Relaxed structures: Pm-3m Ti3AlN(110) on R32 Ga7Te10(01-12)

6 cells of Ti3AlN(110) on 1 of Ga7Te10(01-12), with [1-12] along [01-1-1]; the film is strained by +1.6% and +1.0% in the plane and −1.1% along its normal. The learned potential PET-MAD placed the film on the substrate, for up to three pairs of terminations. DFT then relaxed up to 6 Å on each side of the interface, with the rest of the substrate held and the rest of the film rigid, and the same atoms of each slab alone.

The interface (24 Al, 56 Ga, 24 N, 80 Te and 72 Ti atoms), relaxed in r2SCAN+rVV10:
256
Lattice="10.2237 0 0 0 14.3833 0 0 0 53.76" pbc="T T F"
Te 0.302 5.993 7.235
Ga 4.647 3.674 8.13
Te 7.864 12.611 8.066
Ga 9.065 10.288 8.346
Te 8.714 2.454 8.477
Te 7.324 8.446 8.458
Te 1.292 10.125 8.733
Te 4.728 0.679 8.838
Ga 9.472 0.109 8.921
Ga 1.19 7.513 8.988
Te 3.774 7.214 9.575
Te 2.015 3.575 9.707
Ga 6.684 1.876 10.054
Te 4.523 11.44 10.207
Te 1.132 13.74 10.513
Ga 6.935 12.198 10.608
Ga 2.994 1.349 10.696
Te 6.25 4.316 10.88
Ga 8.119 8.37 10.919
Ga 3.726 4.992 11.048
Te 10.017 6.6 11.181
Ga 4.259 9.128 11.335
Te 8.829 10.8 11.86
Te 7.218 0.077 11.985
Ga 9.834 0.29 12.525
Te 9.843 2.925 12.576
Te 6.194 7.913 12.692
Te 2.182 9.566 12.97
Te 3.702 1.228 13.2
Ga 1.039 7.192 13.438
Te 3.054 5.436 13.595
Ga 1.985 3.023 13.829
Ga 7.157 10.139 13.819
Te 5.43 11.927 14.441
Te 0.318 13.109 14.441
Ga 8.876 3.023 15.053
Ga 3.703 10.139 15.063
Te 7.806 5.436 15.287
Ga 9.821 7.192 15.445
Te 7.158 1.228 15.682
Te 8.678 9.566 15.912
Te 4.666 7.913 16.19
Te 1.009 2.889 16.31
Ga 1.062 0.242 16.394
Te 3.673 0 16.888
Te 2.024 10.773 17.039
Te 4.481 4.233 17.43
Ga 6.587 9.157 17.524
Te 0.924 6.572 17.686
Ga 6.927 4.984 17.769
Ga 2.798 8.413 18.031
Ga 7.956 1.222 18.117
Ga 3.827 12.176 18.379
Te 9.83 13.764 18.462
Ga 4.167 1.965 18.624
Te 6.273 11.425 18.718
Te 8.73 3.581 19.109
Te 7.081 7.192 19.26
Ga 9.692 7.434 19.754
Te 9.745 10.081 19.838
Te 6.088 0.721 19.958
Te 2.076 2.375 20.235
Te 3.596 8.42 20.466
Ga 0.933 0 20.703
Te 2.948 12.628 20.861
Ga 7.051 2.947 21.085
Ga 1.878 10.214 21.095
Te 5.324 4.735 21.707
Te 0.212 5.918 21.707
Ga 3.597 2.947 22.329
Ga 8.77 10.214 22.319
Te 7.7 12.628 22.552
Ga 9.715 0 22.71
Te 7.052 8.42 22.948
Te 8.572 2.375 23.178
Te 4.56 0.721 23.456
Te 0.903 10.081 23.576
Ga 0.956 7.434 23.66
Te 3.567 7.192 24.154
Te 1.918 3.581 24.305
Te 4.375 11.425 24.696
Ga 6.481 1.965 24.79
Ga 6.821 12.176 25.034
Te 0.818 13.764 24.952
Ga 2.692 1.222 25.297
Ga 7.85 8.413 25.383
Ga 3.721 4.984 25.645
Te 9.724 6.572 25.728
Ga 4.061 9.157 25.89
Te 6.167 4.233 25.983
Te 8.624 10.773 26.375
Te 6.975 0 26.526
Ga 9.586 0.242 27.02
Te 9.639 2.889 27.104
Te 5.982 7.913 27.224
Te 1.97 9.566 27.501
Te 3.49 1.228 27.732
Ga 0.827 7.192 27.969
Te 2.842 5.436 28.127
Ga 1.772 3.023 28.36
Ga 6.945 10.139 28.351
Te 5.218 11.927 28.973
Te 0.106 13.109 28.973
Ga 8.664 3.023 29.585
Ga 3.491 10.139 29.595
Te 7.594 5.436 29.818
Ga 9.609 7.192 29.976
Te 6.946 1.228 30.214
Te 8.466 9.566 30.444
Te 4.577 7.925 30.599
Te 0.761 2.775 30.848
Te 3.385 14.24 30.963
Ga 0.727 0.062 31.078
Te 2.21 10.778 31.829
Ga 4.774 11.827 31.844
Te 4.489 4.134 31.912
Ga 6.233 9.585 31.906
Te 0.878 6.68 32.053
Ga 6.904 5.093 32.393
Ga 7.916 0.823 32.693
Ga 2.929 8.331 32.728
Ga 3.955 1.676 32.751
Te 9.504 13.03 32.862
Te 7.01 7.571 33.615
Te 5.547 14.116 33.953
Te 8.883 4.222 34.089
Te 1.782 2.146 34.244
Ga 9.603 7.196 34.226
Ga 8.867 1.158 35.019
Te 2.331 13.045 35.04
Te 10.142 10.049 35.096
Te 5.392 3.555 35.236
Te 2.071 5.56 35.181
Ga 3.615 8.034 35.152
Te 5.321 10.409 35.156
Ga 7.509 13.24 35.811
Ti 10.032 12.71 36.095
Ti 6.266 7.943 36.331
Ti 2.61 10.604 36.339
Ti 6.071 1.124 36.357
Ti 9.578 5.67 36.387
Ti 2.954 3.19 36.49
Ti 7.841 3.309 36.537
Ti 1.084 7.937 36.514
Ti 1.248 0.846 36.551
Ti 4.7 12.901 36.588
Ti 4.461 5.728 36.714
Ti 7.817 10.682 36.675
Ti 8.694 0.688 37.608
N 0.169 13.859 37.744
N 6.991 9.156 37.779
N 3.582 11.551 37.828
Al 3.66 0.788 37.894
N 7.022 1.914 37.897
Al 0.155 3.117 37.851
Al 7.005 5.596 37.859
N 0.119 6.765 37.883
Al 3.523 7.988 37.885
Al 0.16 10.362 37.918
N 3.584 4.378 37.977
Ti 8.611 7.889 37.981
Ti 5.255 10.329 37.996
Ti 1.926 12.779 37.962
Ti 5.342 3.191 38.127
Ti 1.864 5.598 38.052
Al 6.861 12.671 38.162
Ti 9.386 12.642 39.139
Ti 6.005 7.857 39.189
Ti 2.621 10.254 39.214
Ti 6.108 0.618 39.271
Ti 0.864 0.691 39.328
Ti 2.621 3.081 39.29
Ti 9.527 5.417 39.263
Ti 7.875 3.002 39.395
Ti 0.911 7.883 39.417
Ti 7.762 10.216 39.424
Ti 4.348 12.637 39.417
Ti 4.345 5.476 39.49
Al 8.66 0.678 40.734
N 8.682 11.535 40.747
Ti 3.529 0.695 40.775
N 1.844 1.891 40.754
Ti 0.146 3.1 40.836
Al 5.272 3.106 40.812
N 8.677 4.324 40.769
Ti 6.925 5.449 40.751
Al 1.829 5.526 40.795
N 5.288 6.757 40.777
Ti 3.495 7.863 40.795
Al 8.638 7.897 40.765
N 1.847 9.15 40.767
Ti 0.113 10.295 40.812
Al 5.249 10.295 40.767
Al 1.827 12.708 40.752
N 5.255 13.921 40.781
Ti 6.909 12.635 40.887
Ti 1.005 0.739 42.209
Ti 6.122 0.744 42.206
Ti 2.714 3.141 42.206
Ti 7.821 3.136 42.209
Ti 4.413 5.533 42.209
Ti 9.53 5.538 42.206
Ti 1.005 7.93 42.209
Ti 6.122 7.935 42.206
Ti 2.714 10.332 42.206
Ti 7.821 10.328 42.209
Ti 4.413 12.725 42.209
Ti 9.53 12.73 42.206
Ti 8.672 0.744 43.584
Ti 5.264 3.142 43.584
Ti 1.856 5.539 43.584
Ti 8.672 7.936 43.584
Ti 5.264 10.333 43.584
Ti 1.856 12.73 43.584
Al 3.562 0.738 43.655
N 6.968 1.939 43.653
Al 0.155 3.135 43.655
N 3.56 4.336 43.653
Al 6.97 5.533 43.655
N 0.152 6.733 43.653
Al 3.562 7.93 43.655
N 6.968 9.13 43.653
Al 0.155 10.327 43.655
N 3.56 11.528 43.653
Al 6.97 12.724 43.655
N 0.152 13.925 43.653
Ti 0.967 0.697 45.163
Ti 6.149 0.789 45.166
Ti 7.783 3.094 45.163
Ti 2.741 3.186 45.166
Ti 4.375 5.491 45.163
Ti 9.557 5.583 45.166
Ti 0.967 7.888 45.163
Ti 6.149 7.981 45.166
Ti 7.783 10.285 45.163
Ti 2.741 10.378 45.166
Ti 4.375 12.683 45.163
Ti 9.557 12.775 45.166
Al 8.672 0.742 46.383
N 1.866 1.932 46.416
Al 5.264 3.139 46.383
N 8.682 4.329 46.416
Al 1.857 5.536 46.383
N 5.274 6.726 46.416
Al 8.672 7.933 46.383
N 1.866 9.124 46.416
Al 5.264 10.33 46.383
N 8.682 11.521 46.416
Al 1.857 12.728 46.383
N 5.274 13.918 46.416
Ti 3.561 0.742 46.567
Ti 0.153 3.139 46.567
Ti 6.968 5.537 46.567
Ti 3.561 7.934 46.567
Ti 0.153 10.331 46.567
Ti 6.968 12.728 46.567

The strained slab of Pm-3m Ti3AlN(110) alone (24 Al, 24 N and 72 Ti atoms), relaxed in r2SCAN+rVV10:
120
Lattice="10.2237 0 0 0 14.3833 0 0 0 23.04" pbc="T T F"
Ti 1.028 0.694 6.581
Ti 6.155 0.702 6.556
Ti 2.739 3.111 6.553
Ti 7.848 3.086 6.579
Ti 4.435 5.487 6.578
Ti 9.563 5.501 6.553
Ti 1.032 7.875 6.576
Ti 6.146 7.904 6.553
Ti 2.746 10.291 6.555
Ti 7.834 10.274 6.571
Ti 4.439 12.671 6.578
Ti 9.549 12.689 6.563
Al 3.584 0.69 7.78
Al 0.176 3.089 7.786
Al 6.991 5.485 7.78
Al 3.584 7.882 7.787
Al 0.174 10.277 7.78
Al 6.99 12.675 7.788
N 6.991 1.888 7.86
N 3.583 4.286 7.861
N 0.175 6.683 7.862
N 6.988 9.079 7.863
N 3.581 11.477 7.861
N 0.173 13.874 7.859
Ti 8.694 0.689 8.009
Ti 5.286 3.086 7.994
Ti 1.878 5.484 8.008
Ti 8.693 7.881 7.993
Ti 5.283 10.276 8.008
Ti 1.876 12.674 7.995
Ti 1.022 0.68 9.319
Ti 6.131 0.681 9.301
Ti 2.722 3.078 9.299
Ti 7.837 3.077 9.32
Ti 4.429 5.474 9.32
Ti 9.538 5.475 9.3
Ti 1.022 7.872 9.318
Ti 6.13 7.873 9.302
Ti 2.723 10.27 9.301
Ti 7.838 10.272 9.315
Ti 4.43 12.666 9.319
Ti 9.539 12.67 9.305
Al 8.691 0.686 10.736
N 1.878 1.886 10.738
Al 5.283 3.083 10.734
N 8.694 4.284 10.738
Al 1.875 5.48 10.736
N 5.286 6.68 10.738
Al 8.691 7.878 10.734
N 1.878 9.078 10.738
Al 5.283 10.274 10.736
N 8.694 11.474 10.738
Al 1.875 12.671 10.734
N 5.286 13.872 10.738
Ti 3.579 0.684 10.774
Ti 0.171 3.081 10.76
Ti 6.987 5.478 10.773
Ti 3.579 7.875 10.759
Ti 0.171 10.273 10.772
Ti 6.987 12.67 10.761
Ti 1.022 0.687 12.174
Ti 6.139 0.692 12.172
Ti 2.732 3.089 12.172
Ti 7.838 3.084 12.174
Ti 4.43 5.481 12.174
Ti 9.547 5.486 12.172
Ti 1.022 7.878 12.174
Ti 6.139 7.884 12.172
Ti 2.732 10.281 12.172
Ti 7.838 10.276 12.174
Ti 4.43 12.673 12.174
Ti 9.547 12.678 12.172
Ti 8.69 0.693 13.55
Ti 5.282 3.09 13.55
Ti 1.874 5.487 13.55
Ti 8.69 7.884 13.55
Ti 5.282 10.281 13.55
Ti 1.874 12.679 13.55
Al 3.58 0.686 13.621
N 6.986 1.887 13.619
Al 0.172 3.084 13.621
N 3.578 4.284 13.619
Al 6.988 5.481 13.621
N 0.17 6.681 13.619
Al 3.58 7.878 13.621
N 6.986 9.079 13.619
Al 0.172 10.275 13.621
N 3.578 11.476 13.619
Al 6.988 12.672 13.621
N 0.17 13.873 13.619
Ti 0.984 0.645 15.129
Ti 6.166 0.737 15.132
Ti 7.8 3.042 15.129
Ti 2.758 3.134 15.132
Ti 4.392 5.439 15.129
Ti 9.574 5.532 15.132
Ti 0.984 7.836 15.129
Ti 6.166 7.929 15.132
Ti 7.8 10.234 15.129
Ti 2.758 10.326 15.132
Ti 4.392 12.631 15.129
Ti 9.574 12.723 15.132
Al 8.69 0.69 16.348
Al 5.282 3.087 16.348
Al 1.874 5.484 16.348
Al 8.69 7.881 16.348
Al 5.282 10.279 16.348
Al 1.874 12.676 16.348
N 1.884 1.88 16.381
N 8.699 4.278 16.381
N 5.292 6.675 16.381
N 1.884 9.072 16.381
N 8.699 11.469 16.381
N 5.292 13.866 16.381
Ti 3.578 0.69 16.533
Ti 0.17 3.088 16.533
Ti 6.986 5.485 16.533
Ti 3.578 7.882 16.533
Ti 0.17 10.279 16.533
Ti 6.986 12.677 16.533

The interface (24 Al, 56 Ga, 24 N, 80 Te and 72 Ti atoms), relaxed in r2SCAN+rVV10:
256
Lattice="10.2237 0 0 0 14.3833 0 0 0 53.76" pbc="T T F"
Te 0.302 5.993 6.832
Ga 4.647 3.674 7.726
Te 7.864 12.611 7.662
Ga 9.065 10.288 7.942
Te 8.714 2.454 8.073
Te 7.324 8.446 8.055
Te 1.292 10.125 8.329
Te 4.728 0.679 8.434
Ga 9.472 0.109 8.517
Ga 1.19 7.513 8.585
Te 3.774 7.214 9.172
Te 2.015 3.575 9.303
Ga 6.684 1.876 9.65
Te 4.523 11.44 9.803
Te 1.132 13.74 10.11
Ga 6.935 12.198 10.205
Ga 2.994 1.349 10.293
Te 6.25 4.316 10.476
Ga 8.119 8.37 10.516
Ga 3.726 4.992 10.645
Te 10.017 6.6 10.778
Ga 4.259 9.128 10.931
Te 8.829 10.8 11.457
Te 7.218 0.077 11.581
Ga 9.834 0.29 12.121
Te 9.843 2.925 12.172
Te 6.194 7.913 12.288
Te 2.182 9.566 12.566
Te 3.702 1.228 12.797
Ga 1.039 7.192 13.034
Te 3.054 5.436 13.192
Ga 1.985 3.023 13.425
Ga 7.157 10.139 13.416
Te 5.43 11.927 14.038
Te 0.318 13.109 14.038
Ga 8.876 3.023 14.65
Ga 3.703 10.139 14.659
Te 7.806 5.436 14.883
Ga 9.821 7.192 15.041
Te 7.158 1.228 15.278
Te 8.678 9.566 15.509
Te 4.666 7.913 15.787
Te 1.009 2.889 15.907
Ga 1.062 0.242 15.99
Te 3.673 0 16.484
Te 2.024 10.773 16.636
Te 4.481 4.233 17.027
Ga 6.587 9.157 17.12
Te 0.924 6.572 17.282
Ga 6.927 4.984 17.365
Ga 2.798 8.413 17.627
Ga 7.956 1.222 17.713
Ga 3.827 12.176 17.976
Te 9.83 13.764 18.058
Ga 4.167 1.965 18.22
Te 6.273 11.425 18.314
Te 8.73 3.581 18.706
Te 7.081 7.192 18.857
Ga 9.692 7.434 19.351
Te 9.745 10.081 19.434
Te 6.088 0.721 19.554
Te 2.076 2.375 19.832
Te 3.596 8.42 20.062
Ga 0.933 0 20.3
Te 2.948 12.628 20.458
Ga 7.051 2.947 20.681
Ga 1.878 10.214 20.691
Te 5.324 4.735 21.303
Te 0.212 5.918 21.303
Ga 3.597 2.947 21.925
Ga 8.77 10.214 21.916
Te 7.7 12.628 22.149
Ga 9.715 0 22.307
Te 7.052 8.42 22.544
Te 8.572 2.375 22.775
Te 4.56 0.721 23.053
Te 0.903 10.081 23.172
Ga 0.956 7.434 23.256
Te 3.567 7.192 23.75
Te 1.918 3.581 23.901
Te 4.375 11.425 24.293
Ga 6.481 1.965 24.386
Te 0.818 13.764 24.548
Ga 6.821 12.176 24.631
Ga 2.692 1.222 24.893
Ga 7.85 8.413 24.979
Ga 3.721 4.984 25.242
Te 9.724 6.572 25.324
Ga 4.061 9.157 25.486
Te 6.167 4.233 25.58
Te 8.624 10.773 25.971
Te 6.975 0 26.122
Ga 9.586 0.242 26.617
Te 9.639 2.889 26.7
Te 5.982 7.913 26.82
Te 1.97 9.566 27.098
Te 3.49 1.228 27.328
Ga 0.827 7.192 27.566
Te 2.842 5.436 27.724
Ga 6.945 10.139 27.947
Ga 1.772 3.023 27.957
Te 5.218 11.927 28.569
Te 0.106 13.109 28.569
Ga 8.664 3.023 29.181
Ga 3.491 10.139 29.191
Te 7.594 5.436 29.415
Ga 9.609 7.192 29.573
Te 6.946 1.228 29.81
Te 8.466 9.566 30.041
Te 4.367 7.872 30.328
Te 0.816 2.868 30.438
Ga 0.942 0.223 30.523
Te 3.583 0.087 31.111
Te 1.81 10.841 31.199
Te 4.338 3.999 31.312
Ga 6.457 8.89 31.575
Te 0.591 6.527 31.811
Ga 6.722 4.888 31.855
Ga 2.397 8.406 32.094
Te 9.317 13.518 32.156
Ga 3.772 12.203 32.349
Ga 7.69 1.213 32.354
Ga 4.242 2.019 33.069
Te 8.601 3.588 33.207
Te 5.869 10.844 33.242
Te 6.853 7.084 33.403
Te 9.242 10.07 33.979
Ga 9.454 7.248 34.151
Te 1.709 1.861 34.447
Te 6.361 0.377 34.587
Te 2.9 7.826 34.668
Ga 9.396 12.835 34.7
Te 5.15 4.385 34.764
Te 3.449 12.585 35.03
Ga 1.218 11.041 35.261
Ti 4.498 9.807 35.718
Ti 4.279 2.022 35.845
Ga 9.379 2.019 35.768
Ti 7.362 11.391 35.783
Ti 7.741 4.225 35.977
Ti 1.131 13.989 35.965
Ti 0.912 6.577 36.099
Ti 8.467 13.94 36.866
Ti 1.808 9.163 37.051
N 0.051 0.71 37.239
N 6.949 5.54 37.239
Ti 8.641 6.717 37.218
N 0.116 7.939 37.203
N 6.838 12.7 37.156
Ti 1.762 1.992 37.282
Al 6.789 1.995 37.305
N 3.488 3.144 37.287
Al 6.772 9.23 37.317
N 3.478 10.362 37.292
Al 10.192 4.344 37.369
Ti 5.167 4.382 37.376
Al 3.493 6.751 37.365
Al 10.165 11.637 37.371
Ti 5.051 11.73 37.383
Al 3.426 14.071 37.462
Ti 9.261 1.948 38.543
Ti 6.069 6.805 38.539
Ti 9.395 9.17 38.513
Ti 6.104 14.033 38.543
Ti 2.569 4.365 38.556
Ti 2.487 11.527 38.593
Ti 7.757 11.585 38.719
Ti 4.309 1.964 38.819
Ti 7.692 4.356 38.832
Ti 0.95 6.776 38.793
Ti 4.3 9.128 38.764
Ti 0.814 13.908 38.795
N 5.25 0.626 40.123
Al 1.813 1.864 40.128
N 8.64 3.02 40.136
N 1.827 5.431 40.124
Al 8.641 6.687 40.105
N 5.246 7.824 40.111
Al 1.813 9.078 40.102
N 8.635 10.234 40.098
Al 5.224 11.459 40.136
N 1.818 12.645 40.133
Al 8.593 13.869 40.109
Ti 6.852 1.946 40.204
Ti 0.077 4.276 40.179
Al 5.216 4.286 40.157
Ti 3.517 6.67 40.176
Ti 6.9 9.099 40.163
Ti 0.075 11.477 40.188
Ti 3.516 13.856 40.16
Ti 4.405 1.819 41.575
Ti 9.52 1.819 41.569
Ti 2.704 4.216 41.569
Ti 7.813 4.216 41.575
Ti 0.997 6.614 41.575
Ti 6.112 6.613 41.569
Ti 4.405 9.011 41.575
Ti 9.52 9.011 41.569
Ti 2.704 11.408 41.569
Ti 7.813 11.408 41.575
Ti 0.997 13.805 41.575
Ti 6.112 13.805 41.569
N 0.135 0.632 43.021
Ti 1.811 1.867 42.956
Al 6.914 1.887 43
N 3.542 3.03 43.021
Al 0.098 4.284 43
Ti 5.219 4.264 42.956
N 6.95 5.427 43.021
Al 3.506 6.681 43
Ti 8.627 6.661 42.956
N 0.135 7.824 43.021
Ti 1.811 9.058 42.956
Al 6.914 9.079 43
N 3.542 10.221 43.021
Al 0.098 11.476 43
Ti 5.219 11.456 42.956
N 6.95 12.618 43.021
Al 3.506 13.873 43
Ti 8.627 13.853 42.956
Ti 9.415 1.962 44.314
Ti 2.599 4.359 44.314
Ti 6.007 6.756 44.314
Ti 9.415 9.153 44.314
Ti 2.599 11.551 44.314
Ti 6.007 13.948 44.314
Ti 4.284 1.985 44.633
Ti 7.691 4.382 44.633
Ti 0.876 6.779 44.633
Ti 4.284 9.176 44.633
Ti 7.691 11.573 44.633
Ti 0.876 13.971 44.633
Ti 6.871 1.948 45.819
Al 1.726 1.99 45.755
Ti 0.055 4.345 45.819
Al 5.134 4.387 45.755
Ti 3.463 6.742 45.819
Al 8.542 6.785 45.755
Ti 6.871 9.14 45.819
Al 1.726 9.182 45.755
Ti 0.055 11.537 45.819
Al 5.134 11.579 45.755
Ti 3.463 13.934 45.819
Al 8.542 13.976 45.755
N 5.188 0.718 45.952
N 8.596 3.116 45.952
N 1.78 5.513 45.952
N 5.188 7.91 45.952
N 8.596 10.307 45.952
N 1.78 12.704 45.952
Ti 9.532 1.798 46.928
Ti 2.716 4.196 46.928
Ti 6.124 6.593 46.928
Ti 9.532 8.99 46.928
Ti 2.716 11.387 46.928
Ti 6.124 13.784 46.928

The strained slab of Pm-3m Ti3AlN(110) alone (24 Al, 24 N and 72 Ti atoms), relaxed in r2SCAN+rVV10:
120
Lattice="10.2237 0 0 0 14.3833 0 0 0 24" pbc="T T F"
Ti 4.488 1.864 6.603
Ti 7.896 4.261 6.603
Ti 1.08 6.658 6.603
Ti 4.488 9.055 6.603
Ti 7.896 11.452 6.603
Ti 1.08 13.85 6.603
N 0.148 0.778 7.581
N 3.556 3.175 7.581
N 6.964 5.572 7.581
N 0.148 7.969 7.581
N 3.556 10.367 7.581
N 6.964 12.764 7.581
Ti 1.842 1.989 7.757
Al 6.909 2.05 7.788
Al 0.093 4.448 7.788
Ti 5.251 4.385 7.758
Al 3.501 6.845 7.788
Ti 8.658 6.783 7.757
Ti 1.842 9.181 7.757
Al 6.909 9.242 7.788
Al 0.093 11.639 7.788
Ti 5.251 11.577 7.757
Al 3.501 14.037 7.788
Ti 8.658 13.974 7.758
Ti 9.485 2.022 8.926
Ti 2.67 4.42 8.926
Ti 6.077 6.816 8.926
Ti 9.485 9.214 8.926
Ti 2.67 11.611 8.926
Ti 6.077 14.008 8.926
Ti 4.375 2.011 9.25
Ti 7.784 4.409 9.25
Ti 0.968 6.806 9.25
Ti 4.376 9.203 9.25
Ti 7.784 11.601 9.25
Ti 0.969 13.998 9.25
N 5.341 0.663 10.534
Al 1.893 1.916 10.54
N 8.748 3.061 10.534
Al 5.301 4.313 10.54
N 1.933 5.458 10.534
Al 8.709 6.711 10.54
N 5.341 7.855 10.534
Al 1.893 9.108 10.54
N 8.748 10.252 10.534
Al 5.301 11.505 10.54
N 1.933 12.65 10.534
Al 8.709 13.902 10.54
Ti 7.011 1.91 10.612
Ti 0.195 4.307 10.611
Ti 3.603 6.704 10.612
Ti 7.011 9.102 10.612
Ti 0.195 11.499 10.611
Ti 3.603 13.896 10.612
Ti 4.503 1.84 12.002
Ti 9.618 1.839 11.996
Ti 2.802 4.237 11.996
Ti 7.911 4.237 12.002
Ti 1.095 6.634 12.002
Ti 6.21 6.634 11.996
Ti 4.503 9.031 12.002
Ti 9.618 9.031 11.996
Ti 2.802 11.428 11.996
Ti 7.911 11.429 12.002
Ti 1.095 13.826 12.002
Ti 6.21 13.825 11.996
N 0.233 0.653 13.448
Ti 1.909 1.887 13.383
Al 7.012 1.907 13.427
N 3.64 3.05 13.448
Al 0.196 4.305 13.427
Ti 5.317 4.284 13.383
N 7.048 5.447 13.448
Al 3.604 6.702 13.427
Ti 8.725 6.682 13.383
N 0.233 7.845 13.448
Ti 1.909 9.079 13.383
Al 7.012 9.099 13.427
N 3.64 10.242 13.448
Al 0.196 11.496 13.427
Ti 5.317 11.476 13.383
N 7.048 12.639 13.448
Al 3.604 13.893 13.427
Ti 8.725 13.873 13.383
Ti 9.513 1.982 14.741
Ti 2.697 4.38 14.741
Ti 6.105 6.777 14.741
Ti 9.513 9.174 14.741
Ti 2.697 11.571 14.741
Ti 6.105 13.968 14.741
Ti 4.382 2.005 15.061
Ti 7.79 4.402 15.061
Ti 0.974 6.8 15.061
Ti 4.382 9.197 15.061
Ti 7.79 11.594 15.061
Ti 0.974 13.991 15.061
Al 1.824 2.011 16.182
Ti 6.969 1.969 16.246
Ti 0.153 4.366 16.246
Al 5.232 4.408 16.182
Ti 3.561 6.763 16.246
Al 8.64 6.805 16.182
Al 1.824 9.202 16.182
Ti 6.969 9.16 16.246
Ti 0.153 11.557 16.246
Al 5.232 11.6 16.182
Ti 3.561 13.955 16.246
Al 8.64 13.997 16.182
N 5.286 0.739 16.38
N 8.694 3.136 16.38
N 1.878 5.533 16.38
N 5.286 7.931 16.38
N 8.694 10.328 16.38
N 1.878 12.725 16.38
Ti 9.63 1.819 17.355
Ti 2.815 4.216 17.355
Ti 6.222 6.613 17.355
Ti 9.63 9.011 17.355
Ti 2.815 11.408 17.355
Ti 6.222 13.805 17.355
